Relaxed surfaces of CaLa3Te4 (Pm-3m)

Miller indices refer to the conventional cell with roughly a = 6.4 Å. A slab's termination, or an adsorbate's site, needn't be the most stable one. Unless it was free, the lattice is the bulk crystal's, which may come from another functional.

A (100) slab (2 Ca, 6 La and 8 Te atoms), relaxed in r2SCAN with the first 8 atoms held:
16
Lattice="6.471 0 0 0 6.471 0 0 0 25.3465" pbc="T T F"
Te 0 0 11.056
La 3.236 0 11.056
La 0 3.236 11.056
Te 3.236 3.236 11.056
Ca 0 0 14.291
Te 3.236 0 14.291
Te 0 3.236 14.291
La 3.236 3.236 14.291
Te 3.236 0 7.675
Te 0 3.236 7.675
Ca 0 0 7.983
La 3.236 3.236 8.004
La 3.236 0 17.366
La 0 3.236 17.366
Te 0 0 17.598
Te 3.236 3.236 17.741

A (310) slab (5 Ca, 15 La and 20 Te atoms), relaxed in r2SCAN with the first 20 atoms held:
40
Lattice="6.471 0 0 0 20.4631 0 0 0 27.9179" pbc="T T F"
La 0 6.139 11.913
Te 3.236 6.139 11.913
Ca 0 16.37 11.913
Te 3.236 16.37 11.913
Te 0 3.069 12.936
La 3.236 3.069 12.936
Te 0 13.301 12.936
La 3.236 13.301 12.936
La 0 0 13.959
Te 3.236 0 13.959
Ca 0 10.232 13.959
Te 3.236 10.232 13.959
Te 0 7.162 14.982
La 3.236 7.162 14.982
Te 0 17.394 14.982
La 3.236 17.394 14.982
Ca 0 4.093 16.005
Te 3.236 4.093 16.005
La 0 14.324 16.005
Te 3.236 14.324 16.005
Te 3.236 18.426 7.747
La 0 18.196 8.15
Te 0 15.2 8.804
La 3.236 15.377 8.997
Te 3.236 12.187 9.665
La 0 12.265 10.037
Te 0 9.147 10.797
Te 0 19.476 10.917
La 3.236 19.328 10.96
La 3.236 9.242 11.056
La 3.236 0.976 16.834
Te 0 11.109 17.032
La 3.236 11.404 16.972
Te 0 1.119 17.179
Ca 0 18.456 17.867
Te 3.236 18.498 18.176
La 3.236 15.344 18.885
Te 0 15.561 19.182
Ca 0 12.548 19.701
Te 3.236 12.336 20.114
